Relaxed surfaces of GaFe7Ni8 (I4/mmm)

Miller indices refer to the conventional cell with roughly a = 7.1 Å, c = 7.2 Å. A slab's termination, or an adsorbate's site, needn't be the most stable one. Unless it was free, the lattice is the bulk crystal's, which may come from another functional.

A (111) slab (42 Fe, 6 Ga and 48 Ni atoms, net moment 155.2 μB), relaxed in r2SCAN:
96
Lattice="10.0278 0 0 4.8951 8.7519 0 0 0 24.501" pbc="T T F"
Ga 0.006 0.004 6.884
Fe 7.387 4.332 7.032
Fe 3.683 2.16 7.074
Fe 8.672 2.211 7.1
Fe 12.407 4.424 7.089
Fe 6.163 6.489 7.1
Fe 11.155 6.542 7.105
Ni 13.706 6.583 7.141
Fe 9.917 8.669 7.089
Ni 12.436 8.749 7.141
Ni 6.178 2.148 7.222
Ni 11.237 2.19 7.176
Ni 4.89 4.343 7.222
Ni 9.931 4.365 7.202
Ni 8.657 6.537 7.202
Ni 7.397 8.738 7.176
Ni 3.951 0.832 9.114
Ni 8.966 0.841 9.112
Ni 2.655 3.042 9.114
Ni 5.111 7.415 9.112
Fe 1.434 0.841 9.189
Fe 6.472 0.757 9.18
Ga 5.141 3.015 9.233
Ni 7.66 3.016 9.15
Fe 10.167 2.999 9.203
Ni 6.372 5.213 9.15
Fe 8.838 5.183 9.162
Ni 11.36 5.189 9.164
Fe 3.82 5.279 9.18
Fe 7.58 7.409 9.203
Ni 10.074 7.381 9.164
Fe 12.582 7.379 9.161
Fe 2.704 1.586 11.212
Ni 5.225 1.578 11.221
Fe 7.721 1.585 11.221
Ni 10.208 1.575 11.217
Fe 11.477 3.735 11.239
Ni 3.927 3.79 11.221
Ni 8.949 3.772 11.216
Fe 5.153 5.965 11.221
Ni 7.661 5.969 11.216
Ga 10.168 5.963 11.244
Ni 12.657 5.954 11.243
Ni 6.358 8.14 11.217
Ni 11.374 8.14 11.243
Fe 13.868 8.133 11.156
Fe 8.862 8.194 11.239
Fe 6.461 3.789 11.275
Fe 3.923 2.301 13.226
Ga 0.216 0.127 13.257
Ni 2.723 0.121 13.285
Fe 5.232 0.125 13.28
Ni 7.755 0.137 13.258
Ni 1.435 2.318 13.285
Ni 6.457 2.3 13.28
Fe 8.935 2.356 13.262
Fe 2.663 4.505 13.28
Ni 5.159 4.512 13.28
Fe 7.681 4.505 13.289
Ni 10.204 4.515 13.284
Fe 6.417 6.648 13.262
Ni 3.905 6.702 13.258
Ni 8.921 6.702 13.284
Fe 11.439 6.709 13.345
Fe 6.564 0.811 15.321
Fe 1.546 0.907 15.339
Ni 9.052 0.901 15.337
Ga 5.243 3.075 15.268
Fe 10.245 3.092 15.298
Fe 8.951 5.249 15.312
Fe 3.912 5.333 15.321
Fe 7.699 7.433 15.298
Ni 5.205 7.461 15.337
Fe 12.725 7.463 15.34
Ni 4.013 0.877 15.351
Ni 7.73 3.048 15.387
Ni 2.724 3.074 15.351
Ni 11.446 5.249 15.389
Ni 6.433 5.258 15.387
Ni 10.169 7.427 15.389
Ni 5.494 1.747 17.279
Ni 10.481 1.725 17.3
Ni 4.206 3.943 17.279
Ni 9.175 3.9 17.325
Ni 7.882 6.104 17.325
Ni 6.622 8.305 17.3
Fe 8.005 1.666 17.412
Fe 6.702 3.93 17.427
Fe 11.74 3.879 17.401
Ni 12.871 6.093 17.36
Fe 5.362 6.173 17.412
Ni 11.601 8.259 17.36
Fe 14.152 8.3 17.396
Fe 9.117 8.353 17.401
Fe 2.997 1.758 17.469
Ga 10.378 6.087 17.617

A (101) slab (21 Fe, 3 Ga and 24 Ni atoms, net moment 77.3 μB), relaxed in r2SCAN with the first 16 atoms held:
48
Lattice="6.165 0 0 1.9906 5.8348 0 0 0 27.9556" pbc="T T F"
Ni 4.237 0.819 12.083
Fe 6.307 2.259 12.123
Ni 2.143 3.746 12.083
Fe 4.174 5.239 12.123
Fe 2.184 1.562 13.349
Ni 4.237 3.031 13.34
Fe 6.262 4.48 13.349
Ni 0.131 0.093 13.358
Fe 4.226 0.866 14.575
Ni 6.296 2.306 14.616
Fe 2.184 3.72 14.575
Ni 4.216 5.214 14.616
Ni 6.317 4.519 15.838
Ga 0.193 0.138 15.855
Ni 2.225 1.592 15.873
Fe 4.271 3.056 15.855
Ni 4.086 0.73 7.229
Fe 6.11 2.195 7.151
Ni 2.011 3.632 7.229
Fe 4.05 5.074 7.151
Ni 0.093 0.067 8.251
Fe 2.099 1.502 8.335
Ni 4.139 2.961 8.288
Fe 6.168 4.413 8.297
Fe 4.215 0.746 9.588
Ni 6.234 2.246 9.574
Fe 2.067 3.749 9.588
Ni 4.138 5.175 9.574
Fe 0.111 0.079 10.838
Ni 2.149 1.537 10.824
Ga 4.187 2.995 10.831
Ni 6.21 4.443 10.856
Ni 4.326 0.893 17.099
Ni 2.242 3.806 17.099
Fe 6.349 2.387 17.15
Fe 4.31 5.238 17.15
Fe 6.355 4.546 18.339
Ni 0.238 0.171 18.364
Fe 2.282 1.633 18.351
Ni 4.299 3.076 18.359
Fe 4.345 0.904 19.624
Fe 2.259 3.82 19.624
Ni 6.383 2.343 19.661
Ni 4.278 5.285 19.661
Ni 6.402 4.58 20.729
Fe 0.31 0.222 20.764
Ni 2.371 1.696 20.751
Ga 4.411 3.155 20.899

A (110) slab (21 Fe, 3 Ga and 24 Ni atoms, net moment 77.7 μB), relaxed in r2SCAN with the first 16 atoms held:
48
Lattice="6.165 0 0 -2.1838 5.7652 0 0 0 28.0864" pbc="T T F"
Fe 0 0 12.143
Fe 4.123 1.41 12.143
Ga 1.991 2.883 12.143
Fe -0.142 4.355 12.143
Ni 2.053 0.734 13.416
Ni -0.041 2.18 13.416
Ni 4.022 3.585 13.416
Ni 1.928 5.031 13.416
Fe 0 0 14.625
Fe 4.078 1.441 14.679
Fe 1.991 2.883 14.734
Fe -0.097 4.324 14.679
Ni 2.032 0.703 15.943
Ni -0.063 2.149 15.943
Ni 4.044 3.616 15.943
Ni 1.949 5.063 15.943
Ga 0 0 7.051
Fe 4.072 1.445 7.223
Fe 1.991 2.883 7.167
Fe -0.091 4.32 7.223
Ni 2.021 0.7 8.298
Ni -0.062 2.138 8.298
Ni 4.043 3.627 8.298
Ni 1.96 5.065 8.298
Fe 1.991 2.883 9.544
Fe 4.076 1.443 9.6
Fe -0.094 4.322 9.6
Fe 0 0 9.663
Ni 2.054 0.735 10.861
Ni -0.041 2.181 10.861
Ni 4.022 3.584 10.861
Ni 1.927 5.031 10.861
Ga 0 0 17.214
Fe 4.03 1.474 17.189
Fe 1.991 2.883 17.228
Fe -0.049 4.291 17.189
Ni 2.028 0.694 18.486
Ni -0.069 2.143 18.486
Ni 4.05 3.623 18.486
Ni 1.953 5.071 18.486
Fe 4.03 1.474 19.796
Fe 1.991 2.883 19.79
Fe -0.049 4.291 19.796
Fe 0 0 19.862
Ni 2.031 0.698 20.927
Ni -0.066 2.146 20.927
Ni 4.047 3.619 20.927
Ni 1.951 5.067 20.927

A (100) slab (21 Fe, 3 Ga and 24 Ni atoms, net moment 77.7 μB), relaxed in r2SCAN with the first 16 atoms held:
48
Lattice="7.0062 0 0 0 7.1743 0 0 0 23.1465" pbc="T T F"
Ni 1.733 0 10.702
Ni 5.274 0 10.702
Fe 0 1.832 10.735
Fe 3.503 1.755 10.657
Ni 1.77 3.587 10.69
Ni 5.236 3.587 10.69
Fe 0 5.342 10.735
Fe 3.503 5.419 10.657
Fe 0 0 12.489
Fe 3.503 0 12.489
Ni 1.77 1.787 12.489
Ni 5.236 1.787 12.489
Fe 0 3.587 12.489
Ga 3.503 3.587 12.489
Ni 1.77 5.387 12.489
Ni 5.236 5.387 12.489
Fe 3.503 1.638 7.069
Fe 0 1.969 7.066
Fe 0 5.205 7.066
Fe 3.503 5.536 7.069
Ni 1.624 0 7.173
Ni 5.382 0 7.173
Ni 1.876 3.587 7.178
Ni 5.13 3.587 7.178
Ga 0 0 8.926
Fe 3.503 0 8.859
Ni 1.747 1.804 8.89
Ni 5.259 1.804 8.89
Fe 0 3.587 8.913
Fe 3.503 3.587 8.927
Ni 1.747 5.37 8.89
Ni 5.259 5.37 8.89
Fe 0 1.791 14.237
Fe 0 5.384 14.237
Ni 1.738 0 14.277
Ni 5.269 0 14.277
Fe 3.503 1.774 14.343
Ni 1.737 3.587 14.293
Ni 5.269 3.587 14.293
Fe 3.503 5.401 14.343
Ni 1.696 1.805 15.987
Ni 5.31 1.805 15.987
Fe 3.503 3.587 16.036
Ni 1.696 5.369 15.987
Ni 5.31 5.369 15.987
Fe 3.503 0 16.07
Fe 0 3.587 16.104
Ga 0 0 16.199
